Relaxed point defects in LaB3N4 (P-62c)

Each is one defect in a periodic cell, named by the atoms that it adds and removes. Nearby atoms may have rearranged, and its site needn't be the most stable one. Unless it was free, the lattice is the bulk crystal's, which may come from another functional.

One interstitial N atom (B42La14N57, charge +2, atomic moments summing to 0.7 μB), loosely relaxed in r2SCAN:
113
Lattice="-2.1985 3.8079 8.772 6.5955 -3.8079 8.772 2.1985 11.4238 0" pbc="T T T"
N 0.064 2.56 2.169
N 2.154 6.324 2.189
La 1.922 8.72 2.215
N 3.226 10.735 2.254
B 0.01 2.539 3.739
B 2.194 6.334 3.804
B 4.382 10.153 4.291
N 1.475 12.678 4.346
N 3.662 1.277 4.386
N 1.48 2.541 4.366
B 2.204 3.816 4.379
N 3.659 3.817 4.389
N 1.473 5.069 4.367
N 3.666 6.365 4.376
N 1.45 7.608 4.426
B 4.404 7.615 4.408
N 1.452 10.155 4.424
B 2.181 11.408 4.418
N 1.46 -0.016 4.514
N 3.671 8.89 4.456
B 2.213 1.279 5.017
B 0.003 5.098 4.959
B 4.402 5.085 4.992
B 2.183 8.89 5.04
La 0.009 2.562 6.438
N 0.026 5.125 6.522
N 2.204 1.276 6.588
La 4.407 2.554 6.585
N 4.409 5.09 6.575
La 2.213 6.348 6.58
La 6.593 6.351 6.576
N 2.212 8.897 6.613
N 6.586 8.915 6.583
La -0.015 10.15 6.581
La 4.402 10.155 6.788
B 0.007 5.098 8.088
B -0.001 12.701 8.141
B 2.213 1.287 8.155
B 6.591 1.272 8.156
B 4.403 5.087 8.165
B 2.192 8.889 8.196
B 6.611 8.889 8.187
N -0.733 3.817 8.593
N 1.482 2.574 8.71
B 2.209 3.841 8.741
N -0.73 6.362 8.727
B 0 7.627 8.749
N 1.491 12.695 8.681
N 5.877 -2.544 8.768
N 3.682 -1.264 8.821
B 4.403 0.007 8.784
N 5.855 0.004 8.762
N 3.665 1.267 8.773
N 5.863 2.55 8.769
N 3.659 3.819 8.767
B 6.59 3.808 8.752
N 1.472 5.094 8.752
N 5.872 5.075 8.767
N 3.677 6.365 8.769
N 8.075 6.352 8.775
N 1.457 7.627 8.78
B 4.405 7.621 8.793
N 5.863 7.622 8.767
N -0.73 8.883 8.755
N 3.666 8.882 8.835
N 1.471 10.174 8.789
B 2.208 11.427 8.771
N 3.666 11.444 8.815
B 0.014 2.573 9.017
B 6.601 -1.264 9.338
B 4.389 2.544 9.368
B 2.215 6.369 9.351
B 6.591 6.356 9.358
B -0.004 10.148 9.351
B 4.409 10.155 9.454
N 1.995 13.905 10.676
La 6.574 1.261 10.944
La 0.05 5.284 10.92
La 2.218 1.242 10.965
N 4.347 2.509 10.956
La 4.365 5.075 10.964
N 6.531 6.342 10.97
N 2.222 6.383 10.964
La 2.196 8.903 10.981
La 6.634 8.861 10.963
N 4.423 10.177 10.994
B 4.38 2.538 12.543
B 2.209 6.365 12.575
B 6.573 6.355 12.586
B 4.404 10.151 12.57
B 4.393 0.001 13.142
N 5.852 0.007 13.117
N 3.652 1.262 13.15
N 5.854 2.552 13.126
N 3.634 3.807 13.144
N 1.438 2.557 13.177
B 2.187 3.833 13.16
B 6.578 3.807 13.173
N 5.856 5.071 13.161
N 3.664 6.359 13.16
B 4.393 7.62 13.159
N 5.848 7.62 13.163
N 3.668 8.884 13.16
N 5.87 10.161 13.16
N 3.656 11.428 13.174
B 2.2 1.256 13.785
B 4.384 5.081 13.756
B 6.588 8.884 13.751
La 4.398 2.551 15.336
N 4.385 5.077 15.341
N 6.605 8.893 15.337
B 4.407 0.001 17.504
N 5.855 7.615 17.52

One interstitial B atom (B43La14N56, charge +3), loosely relaxed in r2SCAN:
113
Lattice="-2.1985 3.8079 8.772 6.5955 -3.8079 8.772 2.1985 11.4238 0" pbc="T T T"
N 0.043 2.559 2.173
N 2.148 6.346 2.204
La 2.031 8.765 2.233
B -0.02 2.551 3.72
B 2.185 6.347 3.806
B 4.358 10.197 4.028
N 1.445 12.698 4.331
N 3.668 1.282 4.391
N 1.453 2.565 4.409
B 2.19 3.835 4.421
N 3.643 3.82 4.384
N 1.455 5.085 4.42
N 3.657 6.361 4.383
N 1.447 7.623 4.409
B 4.388 7.625 4.405
N 3.657 8.883 4.449
N 1.461 10.166 4.385
B 2.18 11.433 4.416
N 1.424 0.026 4.551
B 2.207 1.277 5.046
B -0.017 5.094 4.966
B 4.392 5.086 4.987
B 2.188 8.899 5.023
La -0.023 2.519 6.362
N 2.235 1.315 6.599
La 4.419 2.555 6.601
N -0.039 5.026 6.62
N 4.379 5.084 6.577
La 6.567 6.339 6.57
La 2.249 6.384 6.571
N 2.192 8.897 6.607
N 6.591 8.865 6.598
La -0.012 10.136 6.57
La 4.403 10.132 6.662
B 2.235 1.247 8.134
B 0.096 5.245 8.074
B -0.037 12.656 8.106
B 6.59 1.259 8.17
B 4.384 5.076 8.171
B 2.196 8.879 8.191
B 6.583 8.869 8.171
N 1.465 2.537 8.691
B 2.191 3.832 8.74
N 8.038 6.308 8.744
N -0.723 6.362 8.744
B 2.219 11.36 8.728
N 1.483 12.626 8.65
N 5.875 -2.575 8.784
B 4.4 -0.014 8.79
N 5.856 -0.017 8.774
N 3.661 1.247 8.793
B 0.067 2.368 8.837
N 5.853 2.536 8.783
N 3.63 3.802 8.782
B 6.577 3.797 8.765
N 8.044 3.797 8.755
N 1.467 5.093 8.756
N 5.845 5.055 8.766
N 3.67 6.355 8.76
B 0.004 7.636 8.763
N 1.459 7.618 8.785
B 4.397 7.615 8.785
N 5.85 7.605 8.779
B 8.684 7.57 8.777
N -0.733 8.879 8.775
N 3.667 8.875 8.806
N 1.462 10.143 8.793
N 5.873 10.145 8.794
N 3.664 11.414 8.769
N -0.776 3.713 8.936
B 6.6 -1.275 9.365
B 4.379 2.527 9.382
B 6.557 6.325 9.36
B 2.238 6.376 9.354
B -0.014 10.144 9.365
B 4.406 10.15 9.402
B -0.648 3.242 10.229
La 2.198 1.259 10.986
La 6.565 1.29 10.955
N 4.353 2.508 10.973
La 4.397 5.074 10.976
La 0.126 5.499 11.043
N 6.588 6.318 10.953
N 2.296 6.414 10.969
La 2.208 8.927 10.974
La 6.578 8.87 10.965
N 4.413 10.202 10.977
N -0.148 2.733 11.28
B 4.374 2.546 12.565
B 2.233 6.374 12.608
B 6.583 6.351 12.563
B 4.391 10.168 12.568
B 4.373 0.012 13.148
N 5.839 0.022 13.124
N 5.843 7.621 13.138
N 3.645 1.272 13.158
N 1.453 2.567 13.218
N 5.852 2.554 13.18
B 2.192 3.824 13.177
N 3.646 3.819 13.162
B 6.58 3.815 13.181
N 5.858 5.077 13.165
N 3.666 6.363 13.19
B 4.389 7.624 13.159
N 3.66 8.887 13.153
N 5.855 10.17 13.157
N 3.644 11.439 13.162
B 6.568 8.883 13.73
B 2.186 1.271 13.786
B 4.392 5.082 13.774
La 4.353 2.546 15.342
N 6.593 8.878 15.323
N 4.395 5.064 15.362

One interstitial B atom (B43La14N56, charge +2, atomic moments summing to 0.6 μB), loosely relaxed in r2SCAN:
113
Lattice="-2.1985 3.8079 8.772 6.5955 -3.8079 8.772 2.1985 11.4238 0" pbc="T T T"
B 1.213 -0.403 1.557
N 0.042 2.595 2.191
N 2.166 6.335 2.201
La 2.051 8.792 2.221
B -0.017 2.554 3.756
B 2.189 6.342 3.805
B 4.361 10.195 3.908
N 3.673 1.286 4.393
N 1.455 2.564 4.43
B 2.193 3.83 4.432
N 3.647 3.819 4.387
N 1.459 5.081 4.424
N 3.66 6.364 4.388
N 1.448 7.616 4.404
B 4.389 7.627 4.385
N 3.658 8.889 4.391
N 1.462 10.166 4.376
B 2.19 11.434 4.378
N 1.453 12.698 4.351
N 1.441 0.022 4.461
B 2.204 1.27 5.029
B -0.015 5.078 4.994
B 4.392 5.088 4.989
B 2.191 8.895 5
La -0.02 2.504 6.439
N 2.223 1.279 6.592
La 4.409 2.535 6.598
N -0.032 5.006 6.631
N 4.378 5.079 6.576
La 6.575 6.346 6.563
La 2.209 6.356 6.577
N 2.2 8.885 6.587
N 6.585 8.879 6.582
La -0.007 10.14 6.57
La 4.399 10.146 6.616
B 2.222 1.25 8.146
B -0.02 12.667 8.129
B 6.592 1.259 8.174
B 0.045 5.142 8.151
B 4.388 5.073 8.168
B 2.2 8.879 8.18
B 6.586 8.878 8.168
N 1.47 2.537 8.724
N 8.04 6.319 8.746
B 2.214 11.385 8.746
N 1.485 12.652 8.703
N 5.869 -2.555 8.779
N 3.673 -1.273 8.78
B 4.398 -0.01 8.782
N 5.854 -0.01 8.776
N 3.664 1.253 8.787
N 5.859 2.538 8.782
B 2.196 3.819 8.769
N 3.641 3.802 8.782
B 6.585 3.797 8.761
N 1.469 5.079 8.794
N 5.852 5.056 8.758
N -0.727 6.352 8.761
N 3.671 6.354 8.757
B 0.002 7.622 8.762
N 1.459 7.613 8.78
B 4.398 7.615 8.773
N 5.853 7.608 8.77
B 8.711 7.585 8.811
N -0.731 8.872 8.773
N 3.669 8.875 8.786
N 1.467 10.149 8.781
N 3.663 11.416 8.771
N -0.748 3.747 8.89
B 0.057 2.425 9.019
B 6.599 -1.266 9.373
B 4.387 2.53 9.382
B 6.562 6.326 9.358
B 2.234 6.367 9.358
B -0.007 10.139 9.363
B 4.409 10.148 9.385
La 2.203 1.261 10.972
La 6.568 1.288 10.965
N 4.368 2.517 10.976
La 4.388 5.072 10.975
N 6.562 6.309 10.954
N 2.301 6.423 10.975
La 2.222 8.926 10.973
La 6.62 8.861 10.963
N 4.421 10.176 10.968
N -0.087 2.704 11.08
La 0.121 5.477 11.053
B 4.381 2.54 12.571
B 6.583 6.347 12.564
B 2.238 6.375 12.607
B 4.398 10.16 12.556
N 5.85 7.621 13.142
N 3.647 11.435 13.149
B 4.379 0.007 13.157
N 5.842 0.013 13.151
N 3.649 1.268 13.161
N 5.855 2.547 13.192
N 1.451 2.563 13.161
B 2.192 3.822 13.158
N 3.647 3.813 13.164
B 6.583 3.809 13.185
N 5.859 5.072 13.169
N 3.673 6.365 13.194
B 4.396 7.626 13.163
N 3.663 8.887 13.157
N 5.859 10.168 13.157
B 6.578 8.885 13.74
B 2.185 1.274 13.765
B 4.391 5.078 13.776
N 6.589 8.874 15.335
La 4.368 2.539 15.354
N 4.396 5.066 15.363
N 5.851 7.603 17.53

La in place of one N atom (B42La15N55, charge +4), loosely relaxed in r2SCAN:
112
Lattice="-2.1985 3.8079 8.772 6.5955 -3.8079 8.772 2.1985 11.4238 0" pbc="T T T"
N 0.008 2.422 2.178
N 2.165 6.211 2.186
La 2.218 8.507 2.193
La 2.215 11.409 2.154
B 0.022 2.528 3.843
B 2.202 6.284 3.824
B 4.406 10.143 3.836
N 1.459 0 4.406
N 3.687 1.273 4.382
N 1.479 2.544 4.394
N -0.732 3.796 4.393
B 2.212 3.799 4.403
N 3.672 3.801 4.371
N 1.48 5.052 4.412
N 3.681 6.341 4.366
B 0.012 7.603 4.379
N 1.476 7.591 4.384
B 4.407 7.608 4.386
N 3.681 8.871 4.376
N 1.49 10.163 4.424
N 1.489 12.671 4.442
B 2.211 11.418 4.617
B 2.211 1.287 5
B 0.013 5.078 4.966
B 4.414 5.062 4.975
B 2.219 8.871 4.999
La 2.284 6.371 6.547
N 2.182 1.293 6.578
La 4.407 2.533 6.59
La -0.014 2.564 6.635
N 0.019 5.099 6.575
N 4.419 5.063 6.566
La 6.584 6.33 6.562
N 2.221 8.879 6.572
N 6.584 8.897 6.571
La -0.014 10.124 6.574
La 4.417 10.153 6.58
B 0.109 5.299 8.002
B 2.201 1.255 8.145
B 6.582 8.877 8.138
B 0.006 12.669 8.142
B 6.591 1.257 8.15
B 4.402 5.068 8.153
B 2.209 8.879 8.154
N 5.9 -2.568 8.701
N 1.457 5.08 8.72
N -0.717 6.353 8.737
N 3.685 6.352 8.733
N 8.09 6.368 8.69
B 0.014 7.624 8.747
B 4.406 7.615 8.744
N -0.732 8.86 8.74
B 2.204 11.395 8.738
N 3.653 11.419 8.738
N 3.659 -1.266 8.766
B 4.392 -0.002 8.764
N 5.852 -0.018 8.77
N 3.66 1.259 8.764
N 5.866 2.534 8.763
N 1.437 2.551 8.812
B 2.193 3.809 8.768
N 3.641 3.807 8.773
B 6.595 3.79 8.764
N 5.879 5.063 8.773
N 1.47 7.614 8.762
N 5.861 7.611 8.755
N 3.674 8.876 8.768
N 1.469 10.145 8.76
N -0.734 11.4 8.767
N 1.479 12.669 8.779
B 6.604 -1.283 9.302
B 6.596 6.347 9.321
B 2.253 6.375 9.319
B -0.003 10.096 9.315
B 4.367 10.172 9.318
B 4.397 2.531 9.368
B 0.095 2.326 9.487
N -0.067 2.577 10.935
La 0.295 5.295 10.943
N 2.316 6.356 10.939
N 6.716 6.378 10.946
La 6.576 1.214 10.95
La 2.256 1.268 10.98
N 4.415 2.518 10.955
La 4.45 5.062 10.958
La 2.212 8.877 10.957
La 6.288 9.012 10.96
N 4.333 10.227 10.96
B 4.41 2.533 12.54
B 6.609 6.348 12.591
B 2.25 6.358 12.611
B 4.371 10.173 12.604
N 1.474 2.549 13.13
N 5.881 2.536 13.146
B 2.213 3.809 13.138
N 3.667 3.809 13.128
N 5.888 5.065 13.135
N 3.679 8.875 13.145
B 4.402 -0.001 13.167
N 3.675 1.259 13.156
N 3.69 6.353 13.169
B 4.411 7.612 13.165
N 5.866 7.61 13.154
N 5.863 10.159 13.163
N 3.659 11.425 13.174
B 2.201 1.267 13.762
B 4.404 5.071 13.75
B 6.595 8.872 13.779
La 4.371 2.56 15.304
N 4.393 5.054 15.337
N 6.607 8.854 15.353
B 4.416 -0.004 17.248

La in place of one N atom (B42La15N55, charge -2), loosely relaxed in r2SCAN:
112
Lattice="-2.1985 3.8079 8.772 6.5955 -3.8079 8.772 2.1985 11.4238 0" pbc="T T T"
B 2.197 11.441 0.099
La 0.476 1.924 2.208
N 2.13 6.384 2.19
La 2.163 8.971 2.207
B 2.169 6.359 3.768
B 4.385 10.095 3.859
B -0.031 2.615 4.324
B 2.206 11.433 4.316
N 1.485 -0.021 4.412
B 2.196 3.816 4.39
N 3.662 3.814 4.382
N 1.456 5.078 4.384
N 3.654 6.352 4.367
N 1.454 7.624 4.398
B 4.38 7.612 4.396
N 1.455 10.16 4.372
N 3.693 1.289 4.455
N 3.655 8.869 4.461
N 1.478 12.717 4.476
N 1.448 2.574 4.552
B 2.199 1.263 5.041
B 0.009 5.106 5.026
B 4.391 5.08 4.978
B 2.178 8.893 5.006
N 2.186 1.242 6.62
La 4.38 2.546 6.57
N 0.054 5.112 6.596
N 4.391 5.087 6.562
La 2.198 6.356 6.575
La 6.599 6.378 6.581
N 2.166 8.903 6.599
N 6.586 8.9 6.56
La 0.025 10.178 6.571
La 4.377 10.17 6.599
La -0.032 2.564 6.764
B 6.592 1.315 8.08
B 4.399 5.083 8.146
B 6.577 8.9 8.138
B 2.192 1.271 8.189
B 0.013 5.102 8.163
B 2.179 8.889 8.182
B -0.037 12.703 8.181
N 5.795 0.045 8.538
N -0.757 6.398 8.637
N 5.873 -2.504 8.697
B 4.358 0.013 8.708
N 5.86 2.552 8.726
N 3.68 3.808 8.743
N 1.494 5.102 8.738
N 5.859 5.077 8.748
N 3.67 6.364 8.747
N 5.848 7.627 8.738
N 3.647 1.281 8.78
N 1.462 2.551 8.807
N -0.716 3.803 8.817
B 2.224 3.819 8.78
B 6.584 3.815 8.751
N 8.035 3.821 8.766
N 8.042 6.359 8.791
B -0.01 7.638 8.771
N 1.454 7.625 8.781
B 4.387 7.623 8.757
N -0.752 8.898 8.755
N 3.651 8.882 8.774
N 1.45 10.162 8.797
N 5.839 10.164 8.768
B 2.177 11.418 8.793
N 3.633 11.43 8.789
N 1.44 12.673 8.768
B 6.553 -1.17 8.859
B -0.015 2.471 9.404
B 4.41 2.542 9.353
B 6.578 6.344 9.369
B 2.213 6.379 9.366
B -0.037 10.173 9.383
B 4.358 10.161 9.378
La 6.602 1.165 10.935
N 4.477 2.52 10.938
La 4.367 5.036 10.947
La 2.262 1.266 10.965
La 0.674 4.523 10.979
N 6.488 6.331 10.956
N 2.313 6.409 10.965
La 6.365 8.798 10.961
La 2.122 8.854 10.969
N 4.297 10.148 10.966
N 2.212 13.632 10.989
B 4.417 2.542 12.488
B 6.586 6.341 12.55
B 2.222 6.381 12.564
B 4.361 10.162 12.561
N 3.641 1.278 13.108
N 5.878 2.543 13.134
N 3.685 3.818 13.132
B 6.598 3.815 13.142
N 5.871 5.072 13.131
N 5.841 10.161 13.148
B 4.362 0.007 13.18
N 1.46 2.557 13.176
B 2.225 3.818 13.159
N 3.677 6.369 13.158
B 4.394 7.625 13.165
N 5.855 7.622 13.182
N 3.662 8.884 13.161
N 3.638 11.432 13.161
N 5.801 0.036 13.336
B 2.178 1.277 13.747
B 4.42 5.104 13.744
B 6.573 8.9 13.787
La 4.383 2.531 15.179
N 4.466 5.148 15.297
N 6.554 8.921 15.361

La in place of one N atom (B42La15N55, charge +3, atomic moments summing to 0.5 μB), loosely relaxed in r2SCAN:
112
Lattice="-2.1985 3.8079 8.772 6.5955 -3.8079 8.772 2.1985 11.4238 0" pbc="T T T"
La 2.214 11.411 2.035
N 0.021 2.434 2.185
N 2.173 6.215 2.187
La 2.212 8.514 2.196
B 0.022 2.528 3.847
B 2.206 6.286 3.822
B 4.401 10.15 3.829
N 1.461 0.006 4.388
N 3.689 1.273 4.387
N 1.48 2.547 4.402
N -0.73 3.803 4.399
B 2.214 3.798 4.404
N 3.677 3.802 4.381
N 1.486 5.054 4.397
N 3.685 6.341 4.369
B 0.01 7.6 4.383
N 1.475 7.59 4.386
B 4.41 7.609 4.389
N 3.683 8.871 4.375
N 1.492 10.158 4.408
N 1.485 12.673 4.43
B 2.21 11.419 4.566
B 2.204 1.289 5.006
B 0.026 5.085 4.969
B 4.422 5.064 4.988
B 2.219 8.874 4.995
N 2.186 1.286 6.58
La 4.406 2.53 6.595
La -0.068 2.596 6.644
N 0.087 5.128 6.567
N 4.431 5.065 6.572
La 6.63 6.349 6.578
La 2.294 6.367 6.551
N 2.221 8.881 6.57
N 6.557 8.916 6.57
La -0.015 10.119 6.57
La 4.41 10.16 6.576
B 0.109 5.282 8.006
B 2.196 1.26 8.14
B 6.59 1.25 8.148
B -0.008 12.666 8.149
B 4.41 5.07 8.157
B 2.207 8.879 8.154
B 6.585 8.887 8.151
N 5.876 -2.561 8.727
N 1.464 5.082 8.732
N -0.72 6.349 8.732
N 3.688 6.352 8.741
N 8.091 6.353 8.707
B 0.011 7.619 8.747
B 4.41 7.615 8.748
N -0.731 8.858 8.745
B 2.201 11.398 8.74
N 3.65 11.42 8.741
N 3.653 -1.261 8.772
B 4.389 0 8.768
N 5.847 -0.014 8.774
N 3.658 1.261 8.768
N 5.865 2.532 8.764
N 1.439 2.552 8.808
B 2.196 3.809 8.77
N 3.645 3.808 8.775
B 6.595 3.788 8.769
N 5.881 5.061 8.781
N 1.47 7.613 8.764
N 5.863 7.612 8.76
N 3.673 8.877 8.769
N 1.469 10.144 8.759
N -0.737 11.393 8.773
N 1.477 12.669 8.782
B 6.592 -1.283 9.306
B 6.607 6.344 9.332
B 2.254 6.373 9.323
B -0.003 10.096 9.317
B 4.367 10.173 9.316
B 4.397 2.53 9.372
B 0.089 2.347 9.476
N -0.072 2.576 10.929
La 0.285 5.291 10.946
N 2.315 6.36 10.948
La 6.577 1.219 10.953
La 2.247 1.266 10.978
N 4.412 2.518 10.959
La 4.447 5.065 10.966
N 6.698 6.369 10.958
La 2.213 8.878 10.962
La 6.287 9.017 10.97
N 4.332 10.226 10.965
B 4.407 2.533 12.549
B 6.609 6.345 12.583
B 2.25 6.358 12.621
B 4.373 10.173 12.613
N 1.469 2.55 13.123
N 5.88 2.535 13.147
B 2.213 3.809 13.142
N 3.666 3.804 13.138
N 5.886 5.061 13.142
B 4.402 0.001 13.181
N 3.67 1.259 13.157
N 3.69 6.351 13.178
B 4.412 7.61 13.171
N 5.866 7.608 13.152
N 3.684 8.875 13.153
N 5.866 10.158 13.17
N 3.66 11.424 13.177
B 2.195 1.271 13.764
B 4.403 5.062 13.766
B 6.601 8.864 13.781
La 4.375 2.494 15.325
N 4.391 5.039 15.343
N 6.602 8.813 15.353
B 4.42 0.001 17.07
